Relaxed structures from a DFT study of an O vacancy holding one H in amorphous In-Ga-Zn oxide (In:Ga:Zn = 3:2:1)

They can include metastable forms and reference structures, such as a clean host or a free molecule. Learned potentials proposed many of the starting structures, and made any amorphous part.

A periodic cell (Ga24HIn36O101Zn12, charge +1), relaxed in r2SCAN:
174
Lattice="12.9878 0 0 0 12.9878 0 0 0 12.9878" pbc="T T T"
O 10.222 11.497 0.136
In 0.287 4.436 0.212
O 0.726 11.777 0.15
Ga 10.336 0.34 0.513
O 8.974 9.255 0.453
O 0.658 2.435 0.829
In 2.776 11.965 0.811
O 2.86 5.847 0.874
O 12.297 9.494 0.855
Ga 4.185 4.522 0.995
Ga 0.421 8.078 1.038
O 5.48 0.638 1.155
In 7.423 1.474 1.242
O 6.496 8.172 1.339
O 5.598 5.624 1.355
O 10.487 6.754 1.353
O 7.492 3.593 1.479
O 0.097 6.265 1.52
O 11.599 4.032 1.565
In 8.559 7.543 1.605
Ga 12.544 11.219 1.628
In 6.014 10.226 1.686
O 9.614 1.498 1.84
Zn 9.378 10.551 1.846
O 11.755 12.965 1.945
O 3.993 10.815 2.026
O 7.68 11.358 2.227
In 11.886 2.128 2.305
In 2.101 2.399 2.296
O 4.045 3.241 2.369
Ga 11.483 5.645 2.41
O 1.59 8.325 2.438
O 2.808 0.405 2.633
In 1.958 6.309 2.803
In 5.541 7.111 2.945
O 10.968 10.641 2.868
O 0.899 10.966 2.933
In 4.863 0.623 3.121
O 1.57 4.296 3.112
Ga 7.322 4.456 3.069
O 7.597 6.276 3.152
O 8.892 8.454 3.489
O 6.97 1.208 3.586
O 0.551 1.712 3.623
O 5.373 9.223 3.613
Zn 9.146 1.711 3.705
Zn 10.918 12.321 3.812
O 3.853 6.336 3.948
Ga 0.923 9.326 3.947
Ga 3.873 10.465 3.855
Zn 4.06 4.302 4.033
O 12.374 8.175 4.068
In 1.353 12.703 4.089
O 8.505 3.51 4.165
O 11.02 5.525 4.196
O 5.396 11.838 4.244
In 7.477 12.043 4.163
O 10.977 2.509 4.282
O 5.98 4.331 4.398
In 10.625 9.154 4.353
O 9.271 12.963 4.599
O 2.745 9.111 4.672
Ga 8.26 7.214 4.783
Ga 10.086 4.07 4.953
Zn 1.152 4.33 4.977
O 1.215 6.315 5.019
O 2.997 11.695 5.047
O 12.424 12.617 4.992
O 4.661 1.406 5.09
Ga 6.119 9.355 5.335
In 6.597 2.472 5.412
Zn 12.291 6.739 5.361
O 6.425 7.511 5.361
O 7.603 10.396 5.48
In 12.428 1.719 5.636
O 2.987 3.707 5.598
O 0.52 10.103 5.685
O 10.599 10.701 5.735
In 2.895 7.273 5.768
Ga 3.117 1.875 5.903
O 8.288 5.65 5.865
O 1.546 0.952 5.963
O 9.427 8.052 6.07
Zn 4.679 12.213 6.214
O 0.049 3.64 6.334
Ga 12.228 11.286 6.328
In 6.221 5.582 6.42
Zn 9.238 0.3 6.538
O 4.859 10.039 6.5
O 8.206 1.946 6.649
In 2.378 10.354 6.656
O 10.278 3.788 6.796
O 11.056 0.741 6.949
O 5.699 3.593 7.017
In 9.05 9.922 6.991
O 4.039 6.1 7.145
O 11.482 6.301 7.052
Ga 11.87 4.552 7.416
O 5.876 0.069 7.499
In 9.396 6.311 7.521
O 2.454 8.439 7.457
In 3.602 4.058 7.648
O 3.338 1.861 7.764
O 0.175 11.733 7.853
O 3.121 11.921 7.901
O 8.808 11.913 7.868
In 1.618 0.388 8.045
Ga 8.908 2.969 8.04
Zn 5.331 9.482 8.255
O 7.327 9.642 8.431
O 10.659 10.035 8.422
O 0.051 1.724 8.461
O 6.255 6.265 8.511
O 8.577 4.682 8.646
Ga 11.354 0.955 8.711
In 5.28 1.708 8.733
In 6.852 11.822 8.815
Ga 4.543 6.835 8.884
O 2.017 4.14 9.027
H 4.416 8.416 9.061
Zn 1.442 8.47 9.051
O 12.096 4.38 9.238
O 9.306 7.594 9.152
O 7.253 2.398 9.271
O 10.063 2.115 9.406
Ga 0.536 3.199 9.409
O 12.98 7.363 9.391
O 4.706 3.719 9.494
Ga 9.803 11.412 9.455
In 6.726 4.507 9.617
In 11.248 8.426 9.593
O 5.15 10.775 9.735
Ga 0 11.376 9.714
O 1.656 10.214 9.823
O 11.296 12.463 9.797
Ga 8.042 8.685 9.913
In 3.277 11.87 10.123
O 1.227 12.818 10.234
O 8.145 12.448 10.336
O 4.585 0.611 10.398
O 3.523 6.402 10.35
Zn 12.836 5.869 10.518
O 9.155 10.065 10.708
In 3.145 4.382 10.79
O 12.232 10.063 10.84
In 8.137 1.523 10.974
O 6.665 8.287 11.017
O 0.262 2.802 11.171
In 11.013 3.062 11.219
In 5.008 9.645 11.549
O 6.366 5.03 11.586
O 10.864 7.651 11.56
O 9.015 3.335 11.73
O 1.421 5.428 11.688
Zn 1.254 10.043 11.815
O 11.547 5.024 11.908
O 3.249 10.818 11.997
In 0.644 0.897 12.177
In 8.19 11.305 12.248
In 4.659 1.512 12.337
O 6.628 2.323 12.272
Ga 2.724 6.937 12.26
O 11.44 1.287 12.357
O 1.373 8.183 12.44
In 10.805 9.575 12.377
O 3.802 3.477 12.512
Ga 10.258 6.229 12.538
O 4.321 7.897 12.461
In 6.192 6.876 12.561
O 2.732 0.75 12.724
Ga 7.62 4.155 12.68
O 6.249 10.836 12.699
O 8.505 0.379 12.77
O 8.415 6.021 12.896

A periodic cell (Ga24HIn36O101Zn12, charge +1), relaxed in HSE06:
174
Lattice="12.9878 0 0 0 12.9878 0 0 0 12.9878" pbc="T T T"
O 10.173 11.497 0.136
In 0.276 4.423 0.18
O 0.743 11.786 0.183
Ga 10.316 0.335 0.516
O 9.002 9.216 0.477
O 0.691 2.442 0.822
In 2.79 11.969 0.805
O 2.856 5.861 0.864
O 12.302 9.501 0.858
Ga 4.175 4.535 0.977
Ga 0.418 8.074 1.047
O 5.492 0.679 1.172
In 7.425 1.503 1.222
O 5.58 5.648 1.307
O 6.5 8.168 1.33
O 10.471 6.7 1.36
O 7.49 3.613 1.477
O 11.619 3.992 1.545
O 0.094 6.253 1.503
In 8.559 7.521 1.614
Ga 12.554 11.217 1.648
In 6.024 10.21 1.682
O 9.572 1.472 1.836
Zn 9.371 10.539 1.84
O 11.737 12.956 1.948
O 4.008 10.823 2.015
O 7.672 11.33 2.242
In 11.915 2.101 2.288
In 2.109 2.401 2.303
O 4.026 3.27 2.352
Ga 11.497 5.603 2.387
O 1.562 8.299 2.464
O 2.83 0.414 2.646
In 1.956 6.291 2.794
In 5.532 7.103 2.909
O 10.956 10.637 2.877
O 0.893 10.964 2.96
In 4.881 0.613 3.13
O 1.566 4.292 3.116
Ga 7.348 4.451 3.085
O 7.562 6.28 3.159
O 8.909 8.416 3.497
O 6.973 1.21 3.619
O 0.567 1.686 3.606
O 5.376 9.216 3.603
Zn 9.136 1.703 3.702
Ga 3.884 10.463 3.839
Zn 10.927 12.309 3.833
O 3.86 6.336 3.927
Zn 4.078 4.303 4.031
Ga 0.928 9.327 3.971
O 12.373 8.21 4.125
In 1.373 12.698 4.094
O 8.554 3.529 4.154
O 11.081 5.481 4.177
O 5.415 11.833 4.236
In 7.489 12.042 4.155
O 11.001 2.468 4.253
O 6 4.298 4.39
In 10.612 9.156 4.357
O 9.271 12.954 4.606
O 2.764 9.105 4.665
Ga 8.233 7.228 4.802
Ga 10.149 4.034 4.927
Zn 1.176 4.332 4.988
O 1.23 6.313 5.019
O 3.021 11.691 5.034
O 12.443 12.61 5.002
O 4.667 1.384 5.103
Ga 6.118 9.366 5.325
In 6.587 2.471 5.428
Zn 12.3 6.729 5.354
O 6.41 7.528 5.386
O 7.605 10.401 5.475
In 12.441 1.704 5.622
O 3.002 3.693 5.6
O 0.574 10.121 5.715
In 2.9 7.268 5.758
O 10.63 10.682 5.752
Ga 3.127 1.867 5.914
O 8.258 5.683 5.886
O 1.556 0.948 5.963
O 9.409 8.069 6.081
Zn 4.715 12.226 6.19
O 0.028 3.627 6.304
Ga 12.259 11.274 6.331
In 6.219 5.594 6.434
Zn 9.243 0.314 6.542
O 4.87 10.054 6.502
In 2.445 10.345 6.639
O 8.191 1.954 6.658
O 10.278 3.79 6.774
O 11.052 0.796 6.944
O 5.691 3.618 7.001
O 11.465 6.286 7.035
In 9.053 9.936 6.988
O 4.017 6.09 7.143
Ga 11.867 4.544 7.4
O 2.467 8.438 7.442
O 5.858 0.064 7.536
In 9.395 6.325 7.519
In 3.615 4.045 7.648
O 3.347 1.851 7.767
O 0.124 11.771 7.879
O 3.087 11.911 7.92
O 8.806 11.915 7.868
In 1.604 0.375 8.04
Ga 8.921 2.983 8.027
Zn 5.341 9.481 8.26
O 7.331 9.656 8.433
O 10.63 10.027 8.442
O 0.066 1.716 8.476
O 6.225 6.255 8.512
O 8.565 4.688 8.625
Ga 11.359 0.966 8.704
In 5.262 1.693 8.768
In 6.853 11.815 8.813
Ga 4.517 6.826 8.876
O 2.036 4.098 9.035
Zn 1.419 8.492 9.015
H 4.401 8.409 9.054
O 12.132 4.396 9.208
O 9.302 7.594 9.159
O 7.233 2.403 9.275
O 10.081 2.144 9.399
Ga 0.533 3.194 9.417
O 12.955 7.395 9.397
O 4.708 3.717 9.488
Ga 9.797 11.417 9.453
In 6.722 4.505 9.602
In 11.229 8.441 9.617
O 5.143 10.779 9.738
Ga 12.969 11.393 9.732
O 1.623 10.221 9.834
O 11.27 12.484 9.798
Ga 8.045 8.697 9.913
In 3.265 11.868 10.125
O 3.511 6.396 10.349
O 8.115 12.469 10.327
O 1.218 12.819 10.258
O 4.557 0.615 10.422
Zn 12.837 5.867 10.493
O 9.133 10.087 10.715
In 3.149 4.388 10.78
O 12.2 10.086 10.855
In 8.102 1.538 10.971
O 6.667 8.301 11.011
O 0.225 2.792 11.172
In 10.996 3.038 11.248
In 5.014 9.657 11.546
O 6.395 5.046 11.562
O 10.854 7.665 11.574
O 9.005 3.319 11.739
O 1.414 5.419 11.68
Zn 1.253 10.04 11.817
O 11.527 5.014 11.893
O 3.257 10.827 11.992
In 0.655 0.9 12.187
In 8.176 11.338 12.225
O 6.611 2.333 12.274
Ga 2.725 6.944 12.257
O 11.447 1.285 12.393
In 4.65 1.524 12.35
O 4.327 7.903 12.426
In 10.796 9.582 12.395
O 3.806 3.49 12.492
Ga 10.256 6.232 12.534
In 6.194 6.887 12.538
O 1.38 8.188 12.46
O 8.493 0.397 12.748
O 2.737 0.752 12.741
Ga 7.623 4.175 12.678
O 6.266 10.82 12.704
O 8.414 6.027 12.892

A periodic cell (Ga24In36O102Zn12), relaxed in r2SCAN:
174
Lattice="12.9878 0 0 0 12.9878 0 0 0 12.9878" pbc="T T T"
O 10.21 11.462 0.103
O 0.675 11.798 0.103
In 0.278 4.417 0.186
O 8.999 9.184 0.416
Ga 10.316 0.312 0.47
O 0.655 2.423 0.808
O 12.332 9.476 0.761
In 2.717 11.955 0.821
O 2.928 5.828 0.947
Ga 0.439 8.045 0.964
Ga 4.227 4.482 1.071
O 5.465 0.615 1.153
In 7.407 1.451 1.211
O 10.582 6.779 1.339
O 5.653 5.568 1.449
O 6.596 8.116 1.422
O 7.535 3.566 1.464
O 0.143 6.241 1.48
O 11.593 4.035 1.564
In 8.643 7.501 1.637
In 5.934 10.144 1.601
Ga 12.508 11.203 1.562
O 9.594 1.471 1.808
Zn 9.335 10.502 1.811
O 11.734 12.961 1.896
O 3.966 10.83 2.023
O 7.617 11.292 2.162
In 11.862 2.117 2.266
In 2.076 2.456 2.31
Ga 11.542 5.653 2.414
O 1.583 8.33 2.376
O 4.037 3.23 2.462
O 2.787 0.443 2.584
In 1.972 6.336 2.82
O 10.956 10.624 2.805
O 0.892 10.981 2.843
In 5.607 7.12 3.041
In 4.835 0.675 3.122
O 1.516 4.334 3.128
Ga 7.316 4.443 3.051
O 7.683 6.242 3.18
O 8.928 8.452 3.497
O 6.957 1.222 3.558
O 0.53 1.73 3.588
O 5.353 9.256 3.622
Zn 9.099 1.712 3.676
Zn 10.869 12.335 3.713
O 3.857 6.368 3.907
Ga 0.889 9.329 3.858
Ga 3.861 10.487 3.863
O 12.358 8.128 3.979
In 1.325 12.725 4.01
Zn 4.071 4.352 4.11
In 7.431 12.021 4.094
O 8.521 3.525 4.161
O 11.053 5.509 4.197
O 5.347 11.883 4.241
O 10.965 2.469 4.26
In 10.657 9.171 4.348
O 5.994 4.322 4.391
O 9.233 12.95 4.538
O 2.672 9.158 4.628
Ga 8.283 7.206 4.8
Ga 10.126 4.037 4.918
O 12.39 12.647 4.882
Zn 1.182 4.402 5.014
O 1.237 6.381 5.05
O 2.924 11.724 5.014
O 4.652 1.446 5.096
O 6.43 7.54 5.291
In 6.594 2.497 5.427
Zn 12.3 6.764 5.361
Ga 6.122 9.38 5.362
O 7.619 10.403 5.434
In 12.442 1.723 5.602
O 2.969 3.721 5.62
O 0.32 10.12 5.551
O 10.521 10.738 5.694
In 2.947 7.362 5.766
O 1.533 0.962 5.939
Ga 3.105 1.906 5.914
O 8.198 5.684 5.949
O 9.476 8.026 6.059
Zn 4.642 12.193 6.224
O 0.025 3.654 6.297
Ga 12.113 11.406 6.275
Zn 9.233 0.253 6.489
In 6.146 5.661 6.486
O 4.894 10.124 6.483
O 8.245 1.931 6.607
In 2.069 10.508 6.591
O 10.277 3.817 6.775
O 11.11 0.589 6.901
O 4.097 6.047 6.868
In 9.037 9.887 6.974
O 5.733 3.593 7.066
O 11.508 6.329 7.074
Ga 11.877 4.567 7.404
O 2.559 8.667 7.402
O 5.879 0.056 7.479
In 9.406 6.276 7.539
In 3.654 4.162 7.679
O 0.238 11.686 7.746
O 3.309 1.903 7.773
O 8.805 11.891 7.83
O 3.1 11.918 7.864
In 1.631 0.434 8.034
Ga 8.896 2.95 8.019
Zn 4.38 9.616 8.229
O 0.034 1.766 8.392
O 7.399 9.58 8.392
O 10.674 9.998 8.405
O 6.181 6.212 8.635
Ga 11.362 0.933 8.662
In 5.271 1.679 8.698
O 8.577 4.645 8.668
In 6.803 11.651 8.708
O 2.049 4.213 9.063
O 7.267 2.341 9.245
O 12.13 4.411 9.22
O 9.387 7.53 9.185
Zn 1.829 8.434 9.214
O 10.089 2.1 9.339
Ga 0.566 3.223 9.373
O 0.216 7.419 9.41
Ga 9.77 11.366 9.423
O 4.701 3.658 9.544
In 11.384 8.386 9.524
In 6.726 4.411 9.645
O 3.912 8.445 9.697
O 5.076 10.857 9.676
Ga 0.006 11.359 9.651
O 11.299 12.419 9.718
Ga 5.104 7.066 9.81
Ga 8.047 8.616 9.835
O 1.646 10.299 9.812
In 3.224 11.96 10.178
O 1.179 12.872 10.167
O 8.119 12.368 10.283
O 4.532 0.66 10.388
Zn 12.943 5.898 10.507
O 9.122 9.984 10.7
O 6.53 8.024 10.812
O 12.238 10.055 10.804
In 8.109 1.444 10.947
In 3.152 4.295 10.88
O 4.01 6.172 11.041
O 0.258 2.761 11.114
In 11.026 3.045 11.158
In 4.842 9.624 11.43
O 10.996 7.613 11.522
O 6.487 5.025 11.621
O 9.036 3.246 11.701
O 1.449 5.366 11.702
Zn 1.221 10.022 11.786
O 11.569 4.989 11.879
O 3.18 10.837 12.009
In 0.622 0.883 12.15
O 6.628 2.275 12.247
In 8.161 11.258 12.205
O 11.42 1.267 12.318
In 4.653 1.478 12.344
In 10.795 9.543 12.314
Ga 2.918 6.974 12.432
O 1.476 8.145 12.411
Ga 10.335 6.232 12.526
O 2.714 0.686 12.637
O 3.798 3.406 12.627
O 6.247 10.655 12.593
O 8.479 0.321 12.747
Ga 7.729 4.145 12.683
In 6.178 6.828 12.7
O 4.431 8.071 12.783
O 8.509 5.992 12.926

A periodic cell (Ga24In36O102Zn12), relaxed in HSE06:
174
Lattice="12.9878 0 0 0 12.9878 0 0 0 12.9878" pbc="T T T"
In 0.246 4.392 0.148
O 10.153 11.46 0.095
O 0.698 11.805 0.142
O 9.039 9.136 0.442
Ga 10.286 0.302 0.481
O 0.673 2.419 0.802
O 12.344 9.478 0.759
In 2.745 11.975 0.811
O 2.922 5.863 0.928
Ga 4.215 4.512 1.046
Ga 0.441 8.034 0.968
O 5.464 0.663 1.168
In 7.401 1.474 1.203
O 10.56 6.711 1.343
O 5.632 5.608 1.398
O 6.62 8.118 1.435
O 7.517 3.582 1.465
O 11.602 3.985 1.541
O 0.133 6.225 1.453
In 5.95 10.13 1.594
Ga 12.519 11.194 1.587
In 8.654 7.479 1.662
O 9.544 1.437 1.81
Zn 9.324 10.493 1.795
O 11.709 12.943 1.906
O 3.986 10.84 2.006
O 7.61 11.27 2.179
In 11.888 2.083 2.251
In 2.076 2.457 2.311
O 4.001 3.278 2.438
Ga 11.558 5.6 2.388
O 1.559 8.295 2.399
O 2.806 0.449 2.597
In 1.967 6.306 2.808
O 10.941 10.614 2.809
O 0.878 10.967 2.88
In 5.605 7.113 3.019
In 4.85 0.653 3.134
O 1.477 4.325 3.115
Ga 7.349 4.426 3.077
O 7.652 6.236 3.193
O 8.93 8.415 3.514
O 6.957 1.216 3.591
O 0.541 1.691 3.571
O 5.354 9.252 3.608
Zn 9.094 1.698 3.68
Zn 10.883 12.309 3.749
Ga 3.872 10.482 3.841
O 3.861 6.359 3.878
Ga 0.897 9.314 3.879
O 12.353 8.156 4.021
In 1.343 12.715 4.015
Zn 4.096 4.35 4.111
In 7.444 12.016 4.089
O 10.991 2.428 4.231
O 8.576 3.534 4.15
O 11.111 5.466 4.173
O 5.366 11.873 4.235
In 10.637 9.162 4.342
O 6.014 4.268 4.382
O 9.235 12.934 4.549
O 2.696 9.146 4.619
Ga 8.246 7.213 4.824
Ga 10.19 4.003 4.895
O 12.414 12.619 4.913
Zn 1.198 4.396 5.013
O 1.252 6.375 5.043
O 2.944 11.715 4.995
O 4.651 1.419 5.105
Zn 12.311 6.749 5.349
O 6.402 7.553 5.297
Ga 6.116 9.391 5.347
O 7.618 10.404 5.431
In 6.575 2.482 5.451
In 12.455 1.701 5.588
O 2.977 3.701 5.612
O 0.388 10.097 5.593
O 10.56 10.704 5.707
In 2.952 7.349 5.751
O 1.542 0.953 5.935
Ga 3.111 1.897 5.923
O 8.155 5.714 5.98
O 9.449 8.034 6.071
Zn 4.677 12.203 6.209
O 0 3.64 6.258
Ga 12.162 11.346 6.279
Zn 9.24 0.276 6.494
In 6.132 5.671 6.514
O 4.895 10.135 6.478
O 8.223 1.942 6.622
In 2.152 10.486 6.568
O 10.27 3.827 6.756
O 4.082 6.017 6.832
O 11.093 0.683 6.896
O 11.492 6.311 7.049
In 9.04 9.896 6.972
O 5.715 3.604 7.061
Ga 11.877 4.555 7.383
O 2.592 8.65 7.393
O 5.866 0.065 7.51
In 9.408 6.283 7.534
In 3.652 4.15 7.678
O 3.31 1.89 7.774
O 0.209 11.707 7.771
O 8.813 11.893 7.824
O 3.078 11.91 7.872
In 1.618 0.418 8.024
Ga 8.905 2.968 8.01
Zn 4.422 9.624 8.239
O 0.056 1.76 8.402
O 7.407 9.604 8.396
O 10.658 9.993 8.417
O 8.556 4.654 8.65
O 6.133 6.209 8.647
Ga 11.369 0.959 8.657
In 5.248 1.679 8.728
In 6.817 11.668 8.704
O 2.058 4.181 9.064
O 12.162 4.425 9.184
O 9.389 7.538 9.177
Zn 1.818 8.458 9.189
O 10.101 2.133 9.338
O 7.241 2.352 9.255
Ga 0.562 3.218 9.389
O 0.195 7.45 9.417
Ga 9.777 11.375 9.413
O 4.689 3.672 9.541
In 11.372 8.404 9.547
In 6.712 4.417 9.631
O 3.94 8.473 9.709
O 5.089 10.889 9.677
Ga 12.984 11.374 9.663
O 11.286 12.442 9.708
Ga 5.108 7.084 9.846
Ga 8.06 8.634 9.828
O 1.63 10.304 9.833
In 3.219 11.966 10.171
O 1.181 12.869 10.182
O 8.106 12.397 10.267
O 4.507 0.672 10.409
Zn 12.94 5.885 10.465
O 9.111 10.01 10.701
O 6.552 8.033 10.808
O 12.214 10.079 10.816
In 8.066 1.464 10.949
In 3.146 4.336 10.875
O 0.191 2.723 11.105
O 3.978 6.21 11.057
In 10.993 3.013 11.194
In 4.866 9.664 11.419
O 10.973 7.625 11.529
O 6.493 5.051 11.595
O 9.008 3.237 11.711
O 1.394 5.298 11.667
Zn 1.226 10.033 11.797
O 11.519 4.971 11.864
O 3.203 10.863 12.001
In 0.622 0.881 12.162
In 8.152 11.299 12.168
O 6.604 2.292 12.254
In 10.79 9.548 12.33
O 11.414 1.258 12.364
In 4.634 1.507 12.353
O 1.508 8.16 12.438
Ga 10.315 6.232 12.517
Ga 2.985 7.052 12.472
O 3.801 3.436 12.602
O 6.278 10.65 12.597
O 8.456 0.341 12.728
O 2.711 0.706 12.659
Ga 7.7 4.151 12.678
In 6.237 6.853 12.696
O 4.498 8.117 12.774
O 8.485 6.005 12.922

A periodic cell (Ga24In36O102Zn12), relaxed in r2SCAN:
174
Lattice="12.9878 0 0 0 12.9878 0 0 0 12.9878" pbc="T T T"
O 0.623 11.886 0.12
In 0.287 4.417 0.213
O 10.274 11.474 0.167
O 9.002 9.229 0.429
Ga 10.312 0.327 0.508
O 0.725 2.415 0.79
O 12.358 9.477 0.76
O 2.923 5.799 0.902
Ga 0.441 8.025 0.949
In 2.64 11.84 0.876
Ga 4.253 4.496 1.057
O 5.502 0.605 1.184
In 7.435 1.454 1.271
O 10.552 6.754 1.337
O 6.561 8.137 1.396
O 7.559 3.581 1.484
O 5.671 5.579 1.463
O 0.144 6.235 1.512
Ga 12.465 11.228 1.542
O 11.639 4.027 1.595
In 8.626 7.534 1.625
In 5.952 10.173 1.596
O 9.592 1.489 1.844
Zn 9.354 10.517 1.846
O 11.729 0.01 1.949
O 4.004 10.839 2.068
O 7.632 11.292 2.21
In 11.874 2.122 2.312
In 2.111 2.474 2.319
O 1.613 8.336 2.335
O 4.079 3.232 2.441
Ga 11.53 5.662 2.426
O 2.784 0.446 2.521
In 2.012 6.354 2.809
O 10.988 10.638 2.826
O 0.931 11.001 2.756
Ga 7.312 4.485 3.041
In 5.602 7.126 3.025
In 4.83 0.621 3.131
O 1.622 4.349 3.155
O 7.684 6.284 3.177
O 8.977 8.466 3.497
O 6.964 1.211 3.574
O 0.567 1.777 3.608
Zn 9.117 1.721 3.714
O 5.379 9.232 3.665
Zn 10.853 12.347 3.736
Ga 0.883 9.346 3.796
O 12.373 8.113 3.942
Ga 3.882 10.458 3.893
O 3.875 6.383 4.001
In 1.317 12.738 3.974
Zn 4.081 4.335 4.089
In 7.437 12.006 4.147
O 8.5 3.53 4.168
O 11.042 5.513 4.206
O 10.969 2.495 4.3
O 5.355 11.882 4.3
O 6.002 4.381 4.397
In 10.704 9.192 4.383
O 2.643 9.148 4.611
O 9.226 12.963 4.578
Ga 8.327 7.228 4.793
O 2.902 11.726 4.943
O 12.395 12.698 4.863
O 4.655 1.513 5.04
Ga 10.088 4.067 4.957
Zn 1.194 4.399 5.017
O 1.243 6.368 5.036
Zn 12.313 6.762 5.343
In 6.613 2.522 5.387
O 6.466 7.506 5.36
Ga 6.116 9.344 5.426
O 0.244 10.187 5.437
O 7.6 10.389 5.491
In 12.459 1.735 5.638
O 3.002 3.754 5.659
O 10.503 10.775 5.698
In 2.91 7.361 5.807
O 1.56 0.955 5.945
Ga 3.12 1.904 5.901
O 8.312 5.675 5.905
O 9.495 8.061 6.074
O 0.058 3.659 6.315
Ga 12.082 11.485 6.284
Zn 4.642 12.148 6.252
Zn 9.219 0.284 6.528
In 6.246 5.66 6.507
O 4.817 10.055 6.468
In 2.003 10.483 6.485
O 8.231 1.96 6.63
O 10.306 3.783 6.801
O 11.13 0.512 6.907
O 5.737 3.656 7.016
In 9.053 9.918 7.01
O 11.53 6.327 7.062
O 4 6.188 7.278
O 2.322 8.635 7.331
Ga 11.892 4.569 7.408
O 5.907 0.03 7.494
In 9.439 6.327 7.542
In 3.66 4.095 7.687
O 0.276 11.661 7.727
O 3.152 11.804 7.741
O 3.387 1.833 7.752
O 8.838 11.928 7.88
In 1.726 0.354 8.037
Ga 8.902 2.971 8.05
O 0.071 1.698 8.34
Zn 4.205 10.001 8.29
O 10.724 10.023 8.406
O 7.45 9.638 8.454
O 8.573 4.691 8.646
O 6.238 6.297 8.606
Ga 11.389 0.917 8.663
In 5.346 1.672 8.706
In 6.823 11.665 8.78
O 2.064 4.064 9.058
Ga 4.552 6.875 9.091
O 12.159 4.391 9.219
O 9.418 7.574 9.184
Zn 1.79 8.467 9.177
O 10.127 2.102 9.331
O 7.303 2.396 9.274
Ga 0.547 3.145 9.351
O 0.215 7.404 9.436
Ga 9.825 11.383 9.442
O 4.752 3.656 9.509
In 11.403 8.401 9.541
O 3.928 8.527 9.516
Ga 0.061 11.351 9.646
In 6.737 4.507 9.663
O 11.361 12.424 9.747
O 1.698 10.325 9.801
O 5.044 10.991 9.8
Ga 8.09 8.652 9.892
O 1.236 12.883 10.152
O 8.121 12.397 10.33
O 4.615 0.742 10.43
Zn 12.959 5.865 10.504
O 3.732 6.163 10.62
In 3.247 12.097 10.564
O 9.219 10.05 10.725
O 12.299 10.045 10.813
In 3.164 4.196 10.852
In 8.106 1.451 10.986
O 6.726 8.212 11.005
O 0.236 2.703 11.094
In 11.024 3.04 11.175
In 4.927 9.491 11.341
O 10.979 7.629 11.538
O 6.407 4.994 11.65
O 9.028 3.272 11.688
O 1.455 5.291 11.698
Zn 1.269 9.868 11.705
O 11.575 4.987 11.891
O 3.158 10.643 12.112
In 0.609 0.874 12.173
In 8.153 11.237 12.231
O 6.662 2.294 12.31
Ga 2.858 6.851 12.272
In 10.818 9.568 12.32
O 11.407 1.296 12.368
In 4.702 1.473 12.41
O 1.419 8.03 12.364
O 2.803 0.465 12.473
Ga 10.321 6.231 12.516
O 3.797 3.375 12.634
In 6.248 6.866 12.6
O 4.395 7.886 12.597
O 6.201 10.703 12.593
Ga 7.696 4.13 12.691
O 8.483 0.303 12.791
O 8.487 5.994 12.897
